Relaxed structures from a DFT study of tBuOH adsorbed on hydroxylated anatase TiO2(001), with 4.7 terminal OH per nm²

They can include metastable forms and reference structures, such as a clean host or a free molecule. Learned potentials proposed many of the starting structures, and made any amorphous part.

A slab (C4H22O79Ti36), relaxed in r2SCAN+rVV10 with the first 63 atoms held:
141
Lattice="11.3252 0 0 0 11.3252 0 0 0 33" pbc="T T F"
H 8.209 0.358 5
H 1.219 0.565 5.51
H 5.074 3.08 5.616
O 7.602 0.597 5.709
H 11.316 2.146 5.725
O 0.296 0.587 5.818
O 3.492 0.589 5.821
H 3.692 1.567 5.768
H 7.426 2.144 5.76
O 11.254 3.138 5.788
O 4.137 3.077 5.883
O 7.269 3.125 5.881
O 0.017 5.879 6.621
O 3.733 5.895 6.627
O 7.56 5.909 6.598
O 11.28 9.149 6.622
O 3.805 9.166 6.598
O 7.571 9.197 6.658
Ti 11.31 4.165 7.205
Ti 3.755 10.856 7.22
Ti 7.536 10.867 7.233
Ti 3.772 4.221 7.28
Ti 7.527 4.213 7.252
Ti 11.322 10.812 7.269
Ti -0.001 7.499 7.414
Ti 3.772 7.538 7.405
Ti 7.549 7.511 7.417
O 9.453 11.131 7.65
O 5.666 11.151 7.643
O 1.909 3.917 7.657
O 9.411 4.004 7.693
O 5.644 4.198 7.778
O 5.663 7.532 7.775
O 9.434 7.519 7.785
O 1.884 7.566 7.78
O 1.871 10.9 7.752
O 3.765 3.738 9.233
O 7.541 3.722 9.218
O 11.323 3.737 9.187
O 7.551 11.246 9.197
O 11.315 11.25 9.237
O 3.781 11.277 9.204
O 3.774 7.502 9.328
O 7.546 7.479 9.333
O 11.324 7.494 9.337
Ti 1.874 3.714 9.639
Ti 9.431 3.734 9.633
Ti 5.655 11.305 9.639
Ti 9.438 11.298 9.65
Ti 5.659 3.75 9.663
Ti 1.887 7.501 9.727
Ti 5.658 7.518 9.728
Ti 9.437 7.51 9.728
Ti 1.89 11.271 9.658
O 1.877 1.839 10.058
O 5.665 1.846 10.059
O 9.434 1.844 10.06
O 1.883 5.615 10.093
O 5.657 5.631 10.125
O 9.435 5.617 10.103
O 1.894 9.389 10.119
O 5.66 9.404 10.093
O 9.427 9.398 10.096
O 5.65 11.296 11.627
O 9.428 11.286 11.62
O 1.885 3.722 11.671
O 5.655 3.725 11.692
O 9.429 3.721 11.683
O 1.876 7.514 11.663
O 5.66 7.516 11.696
O 9.435 7.505 11.691
O 1.892 11.294 11.657
Ti 1.881 9.415 12.039
Ti 5.658 9.415 12.03
Ti 9.429 9.407 12.03
Ti 5.66 1.845 12.107
Ti 9.423 1.845 12.082
Ti 1.888 1.864 12.102
Ti 1.878 5.617 12.089
Ti 5.664 5.595 12.124
Ti 9.437 5.589 12.127
O 3.768 9.399 12.431
O 7.544 9.402 12.425
O 11.319 9.398 12.431
O 0.001 1.807 12.52
O 7.544 1.825 12.51
O 3.773 5.616 12.527
O 11.324 5.588 12.54
O 3.764 1.822 12.56
O 7.542 5.616 12.577
O 9.431 1.535 14.011
O 1.891 6.094 13.969
O 1.883 9.407 13.992
O 9.428 9.444 13.98
O 5.656 9.45 13.975
O 5.675 1.606 14.059
O 1.862 1.74 14.105
O 5.625 5.806 14.109
O 9.458 5.84 14.079
Ti 3.77 9.424 14.347
Ti 7.542 9.392 14.35
Ti 11.316 9.409 14.35
Ti 0 1.417 14.483
Ti 3.777 1.438 14.539
Ti 7.562 1.37 14.501
Ti 7.552 6.048 14.55
Ti 0.016 6.097 14.508
Ti 3.762 6.11 14.474
O 3.812 7.784 15.13
O 7.533 7.761 15.131
O 0.017 11.076 15.117
O 3.75 11.076 15.131
O 11.288 7.79 15.153
O 7.528 11.033 15.156
O 7.699 2.447 15.947
O 11.009 2.544 15.92
O 0.337 5.02 15.89
O 3.349 4.966 15.861
O 3.863 2.459 16.01
H 3.716 3.45 15.997
H 0.102 4.049 15.964
H 7.666 4.011 15.969
O 7.587 5.009 15.968
H 2.394 4.978 16.073
H 10.092 2.531 16.236
H 7.025 2.283 16.723
H 5.118 2.18 17.253
O 5.97 2.069 17.729
H 5.84 4.734 17.828
H 4.274 4.101 18.371
H 7.964 3.63 18.563
C 5.323 4.227 18.645
C 5.971 2.882 18.94
C 7.434 3.046 19.317
H 7.913 2.07 19.413
H 5.364 4.865 19.529
H 4.173 1.947 19.682
C 5.202 2.115 20.004
H 5.67 1.147 20.187
H 7.519 3.568 20.271
H 5.18 2.676 20.94

A slab (C4H22O79Ti36), relaxed in r2SCAN+rVV10 with the first 63 atoms held:
141
Lattice="11.3252 0 0 0 11.3252 0 0 0 33" pbc="T T F"
H 8.209 0.358 5
H 1.219 0.565 5.51
H 5.074 3.08 5.616
O 7.602 0.597 5.709
H 11.316 2.146 5.725
O 0.296 0.587 5.818
O 3.492 0.589 5.821
H 3.692 1.567 5.768
H 7.426 2.144 5.76
O 11.254 3.138 5.788
O 4.137 3.077 5.883
O 7.269 3.125 5.881
O 0.017 5.879 6.621
O 3.733 5.895 6.627
O 7.56 5.909 6.598
O 11.28 9.149 6.622
O 3.805 9.166 6.598
O 7.571 9.197 6.658
Ti 11.31 4.165 7.205
Ti 3.755 10.856 7.22
Ti 7.536 10.867 7.233
Ti 3.772 4.221 7.28
Ti 7.527 4.213 7.252
Ti 11.322 10.812 7.269
Ti -0.001 7.499 7.414
Ti 3.772 7.538 7.405
Ti 7.549 7.511 7.417
O 9.453 11.131 7.65
O 5.666 11.151 7.643
O 1.909 3.917 7.657
O 9.411 4.004 7.693
O 5.644 4.198 7.778
O 5.663 7.532 7.775
O 9.434 7.519 7.785
O 1.884 7.566 7.78
O 1.871 10.9 7.752
O 3.765 3.738 9.233
O 7.541 3.722 9.218
O 11.323 3.737 9.187
O 7.551 11.246 9.197
O 11.315 11.25 9.237
O 3.781 11.277 9.204
O 3.774 7.502 9.328
O 7.546 7.479 9.333
O 11.324 7.494 9.337
Ti 1.874 3.714 9.639
Ti 9.431 3.734 9.633
Ti 5.655 11.305 9.639
Ti 9.438 11.298 9.65
Ti 5.659 3.75 9.663
Ti 1.887 7.501 9.727
Ti 5.658 7.518 9.728
Ti 9.437 7.51 9.728
Ti 1.89 11.271 9.658
O 1.877 1.839 10.058
O 5.665 1.846 10.059
O 9.434 1.844 10.06
O 1.883 5.615 10.093
O 5.657 5.631 10.125
O 9.435 5.617 10.103
O 1.894 9.389 10.119
O 5.66 9.404 10.093
O 9.427 9.398 10.096
O 5.637 11.283 11.609
O 9.463 11.294 11.643
O 1.926 3.723 11.653
O 5.668 3.72 11.694
O 9.37 3.724 11.658
O 1.874 7.51 11.675
O 5.657 7.524 11.699
O 9.449 7.504 11.695
O 1.86 11.296 11.668
Ti 5.657 9.41 12.036
Ti 9.473 9.413 12.046
Ti 5.644 1.827 12.077
Ti 1.89 1.872 12.091
Ti 9.415 1.869 12.079
Ti 1.896 5.611 12.084
Ti 5.673 5.59 12.116
Ti 9.423 5.593 12.114
Ti 1.845 9.414 12.056
O 3.758 9.416 12.444
O 7.556 9.412 12.427
O 3.76 1.805 12.527
O 7.536 1.765 12.48
O 11.312 1.887 12.491
O 0 5.53 12.497
O 3.793 5.641 12.513
O -0.001 9.374 12.472
O 7.535 5.656 12.559
O 5.664 1.51 13.997
O 1.909 5.941 13.98
O 1.866 9.371 14.03
O 9.449 9.406 14.005
O 5.662 9.48 13.99
O 9.389 1.836 14.066
O 1.882 1.875 14.098
O 5.64 5.737 14.121
O 9.442 5.707 14.066
Ti 3.765 9.428 14.341
Ti 7.558 9.399 14.329
Ti 0.003 1.584 14.447
Ti 3.778 1.45 14.52
Ti 7.545 1.404 14.455
Ti 0.013 5.933 14.458
Ti 3.784 6.076 14.475
Ti 11.322 9.361 14.465
Ti 7.559 6.029 14.557
O 11.303 11.229 14.803
O 11.262 7.621 14.979
O 3.822 7.762 15.092
O 7.546 7.751 15.097
O 3.692 11.082 15.126
O 7.618 11.069 15.103
O 4.052 2.481 15.946
O 7.256 2.494 15.927
O 0.315 4.957 15.929
O 3.418 4.978 15.919
H 3.864 3.461 16.008
O 7.601 5.062 16.031
O 11.141 2.453 16.108
H 0.145 3.983 16.086
H 7.548 4.071 16.07
H 2.463 4.936 16.12
H 6.327 2.475 16.215
H 10.273 2.419 16.525
O 0.063 9.609 16.599
H 0.16 10.557 16.755
H 1.53 7.402 16.914
H 10.349 7.185 17.218
H 2.391 8.78 17.627
C 1.553 8.091 17.757
C 0.244 8.851 17.86
C 10.373 7.93 18.01
H 9.443 8.5 17.99
H 1.721 7.514 18.668
H 1.118 10.588 18.813
H 10.437 7.407 18.966
C 0.288 9.893 18.966
H 10.677 10.454 19.011
H 0.436 9.405 19.93

A slab (C4H22O79Ti36), relaxed in r2SCAN+rVV10 with the first 63 atoms held:
141
Lattice="11.3252 0 0 0 11.3252 0 0 0 33" pbc="T T F"
H 8.209 0.358 5
H 1.219 0.565 5.51
H 5.074 3.08 5.616
O 7.602 0.597 5.709
H 11.316 2.146 5.725
O 0.296 0.587 5.818
O 3.492 0.589 5.821
H 3.692 1.567 5.768
H 7.426 2.144 5.76
O 11.254 3.138 5.788
O 4.137 3.077 5.883
O 7.269 3.125 5.881
O 0.017 5.879 6.621
O 3.733 5.895 6.627
O 7.56 5.909 6.598
O 11.28 9.149 6.622
O 3.805 9.166 6.598
O 7.571 9.197 6.658
Ti 11.31 4.165 7.205
Ti 3.755 10.856 7.22
Ti 7.536 10.867 7.233
Ti 3.772 4.221 7.28
Ti 7.527 4.213 7.252
Ti 11.322 10.812 7.269
Ti -0.001 7.499 7.414
Ti 3.772 7.538 7.405
Ti 7.549 7.511 7.417
O 9.453 11.131 7.65
O 5.666 11.151 7.643
O 1.909 3.917 7.657
O 9.411 4.004 7.693
O 5.644 4.198 7.778
O 5.663 7.532 7.775
O 9.434 7.519 7.785
O 1.884 7.566 7.78
O 1.871 10.9 7.752
O 3.765 3.738 9.233
O 7.541 3.722 9.218
O 11.323 3.737 9.187
O 7.551 11.246 9.197
O 11.315 11.25 9.237
O 3.781 11.277 9.204
O 3.774 7.502 9.328
O 7.546 7.479 9.333
O 11.324 7.494 9.337
Ti 1.874 3.714 9.639
Ti 9.431 3.734 9.633
Ti 5.655 11.305 9.639
Ti 9.438 11.298 9.65
Ti 5.659 3.75 9.663
Ti 1.887 7.501 9.727
Ti 5.658 7.518 9.728
Ti 9.437 7.51 9.728
Ti 1.89 11.271 9.658
O 1.877 1.839 10.058
O 5.665 1.846 10.059
O 9.434 1.844 10.06
O 1.883 5.615 10.093
O 5.657 5.631 10.125
O 9.435 5.617 10.103
O 1.894 9.389 10.119
O 5.66 9.404 10.093
O 9.427 9.398 10.096
O 5.651 11.296 11.627
O 9.427 11.286 11.621
O 1.884 3.722 11.671
O 5.655 3.725 11.692
O 9.43 3.721 11.683
O 1.877 7.513 11.665
O 5.66 7.516 11.696
O 9.435 7.505 11.691
O 1.891 11.293 11.657
Ti 1.881 9.415 12.039
Ti 5.658 9.415 12.03
Ti 9.429 9.407 12.03
Ti 5.661 1.845 12.107
Ti 9.422 1.845 12.082
Ti 1.886 1.863 12.101
Ti 1.879 5.617 12.091
Ti 5.664 5.596 12.124
Ti 9.437 5.589 12.128
O 3.768 9.4 12.43
O 7.544 9.4 12.425
O 11.318 9.398 12.43
O 0 1.807 12.519
O 7.544 1.826 12.511
O -0.001 5.59 12.541
O 3.774 5.616 12.528
O 3.763 1.821 12.558
O 7.542 5.616 12.578
O 9.431 1.537 14.012
O 1.893 6.079 13.975
O 1.882 9.405 13.992
O 5.656 9.446 13.976
O 9.428 9.44 13.98
O 5.674 1.605 14.058
O 1.861 1.736 14.103
O 5.626 5.802 14.11
O 9.458 5.836 14.081
Ti 3.77 9.421 14.346
Ti 7.542 9.386 14.35
Ti 11.316 9.406 14.349
Ti 0 1.414 14.482
Ti 3.775 1.435 14.533
Ti 7.562 1.368 14.501
Ti 0.016 6.093 14.511
Ti 3.764 6.105 14.478
Ti 7.553 6.041 14.553
O 3.81 7.781 15.129
O 7.534 7.756 15.132
O 0.016 11.073 15.115
O 3.749 11.074 15.129
O 11.29 7.788 15.152
O 7.529 11.03 15.152
O 11.013 2.54 15.921
O 0.328 5.021 15.898
O 3.365 4.967 15.876
O 7.695 2.436 15.955
O 3.858 2.454 16.006
H 3.723 3.448 16.001
H 0.101 4.049 15.97
H 7.656 4.001 15.982
O 7.584 5 15.968
H 2.412 4.981 16.095
H 10.096 2.527 16.238
H 7.021 2.225 16.719
H 5.105 2.08 17.199
O 5.944 1.909 17.68
H 6.089 4.549 18.053
H 4.421 4.048 18.38
H 8.008 3.111 18.818
C 5.445 4.025 18.762
C 5.916 2.593 18.966
H 7.696 1.514 19.528
H 3.965 1.804 19.451
C 7.345 2.546 19.477
H 5.461 4.567 19.709
C 4.971 1.819 19.874
H 5.314 0.79 19.989
H 7.403 2.983 20.474
H 4.92 2.284 20.86

A slab (C4H22O79Ti36), relaxed in r2SCAN+rVV10 with the first 63 atoms held:
141
Lattice="11.3252 0 0 0 11.3252 0 0 0 33" pbc="T T F"
H 8.209 0.358 5
H 1.219 0.565 5.51
H 5.074 3.08 5.616
O 7.602 0.597 5.709
H 11.316 2.146 5.725
O 0.296 0.587 5.818
O 3.492 0.589 5.821
H 3.692 1.567 5.768
H 7.426 2.144 5.76
O 11.254 3.138 5.788
O 4.137 3.077 5.883
O 7.269 3.125 5.881
O 0.017 5.879 6.621
O 3.733 5.895 6.627
O 7.56 5.909 6.598
O 11.28 9.149 6.622
O 3.805 9.166 6.598
O 7.571 9.197 6.658
Ti 11.31 4.165 7.205
Ti 3.755 10.856 7.22
Ti 7.536 10.867 7.233
Ti 3.772 4.221 7.28
Ti 7.527 4.213 7.252
Ti 11.322 10.812 7.269
Ti -0.001 7.499 7.414
Ti 3.772 7.538 7.405
Ti 7.549 7.511 7.417
O 9.453 11.131 7.65
O 5.666 11.151 7.643
O 1.909 3.917 7.657
O 9.411 4.004 7.693
O 5.644 4.198 7.778
O 5.663 7.532 7.775
O 9.434 7.519 7.785
O 1.884 7.566 7.78
O 1.871 10.9 7.752
O 3.765 3.738 9.233
O 7.541 3.722 9.218
O 11.323 3.737 9.187
O 7.551 11.246 9.197
O 11.315 11.25 9.237
O 3.781 11.277 9.204
O 3.774 7.502 9.328
O 7.546 7.479 9.333
O 11.324 7.494 9.337
Ti 1.874 3.714 9.639
Ti 9.431 3.734 9.633
Ti 5.655 11.305 9.639
Ti 9.438 11.298 9.65
Ti 5.659 3.75 9.663
Ti 1.887 7.501 9.727
Ti 5.658 7.518 9.728
Ti 9.437 7.51 9.728
Ti 1.89 11.271 9.658
O 1.877 1.839 10.058
O 5.665 1.846 10.059
O 9.434 1.844 10.06
O 1.883 5.615 10.093
O 5.657 5.631 10.125
O 9.435 5.617 10.103
O 1.894 9.389 10.119
O 5.66 9.404 10.093
O 9.427 9.398 10.096
O 5.639 11.283 11.608
O 9.466 11.294 11.643
O 1.925 3.724 11.654
O 5.669 3.72 11.694
O 9.372 3.724 11.658
O 1.877 7.51 11.674
O 5.659 7.524 11.7
O 9.452 7.504 11.696
O 1.862 11.296 11.668
Ti 5.661 9.41 12.036
Ti 9.478 9.412 12.048
Ti 5.645 1.827 12.077
Ti 1.89 1.872 12.091
Ti 9.416 1.869 12.078
Ti 1.897 5.612 12.083
Ti 5.675 5.59 12.116
Ti 9.425 5.592 12.114
Ti 1.849 9.414 12.055
O 3.761 9.417 12.444
O 7.56 9.412 12.428
O 3.76 1.807 12.527
O 7.537 1.766 12.48
O 11.312 1.885 12.491
O 0.001 5.532 12.498
O 3.794 5.638 12.513
O 0.003 9.373 12.475
O 7.537 5.657 12.559
O 5.664 1.506 13.996
O 1.908 5.956 13.978
O 1.87 9.366 14.029
O 9.453 9.408 14.007
O 5.666 9.481 13.989
O 9.389 1.836 14.066
O 1.881 1.871 14.098
O 5.641 5.736 14.12
O 9.444 5.7 14.068
Ti 3.77 9.427 14.341
Ti 7.564 9.399 14.329
Ti 0.001 1.582 14.446
Ti 3.778 1.448 14.52
Ti 7.544 1.404 14.455
Ti 0.013 5.937 14.459
Ti 3.785 6.076 14.473
Ti 0.005 9.361 14.469
Ti 7.56 6.027 14.559
O 11.3 11.227 14.809
O 11.251 7.623 14.988
O 3.83 7.761 15.092
O 7.55 7.75 15.096
O 3.693 11.08 15.128
O 7.618 11.069 15.102
O 4.051 2.48 15.944
O 7.252 2.496 15.924
O 0.331 4.957 15.926
O 3.411 4.973 15.911
H 3.86 3.46 16.003
O 7.6 5.064 16.035
O 11.143 2.456 16.104
H 0.154 3.984 16.082
H 7.545 4.073 16.072
H 2.455 4.933 16.107
H 6.322 2.477 16.213
H 10.275 2.426 16.522
O 0.158 9.61 16.603
H 0.256 10.556 16.76
H 1.578 7.366 16.87
H 10.389 7.233 17.258
H 2.501 8.717 17.548
C 1.649 8.054 17.71
C 0.366 8.851 17.86
C 10.477 7.964 18.059
H 9.565 8.564 18.092
H 1.831 7.474 18.616
H 1.331 10.559 18.777
H 10.571 7.427 19.004
C 0.485 9.892 18.961
H 10.895 10.483 19.038
H 0.65 9.399 19.919
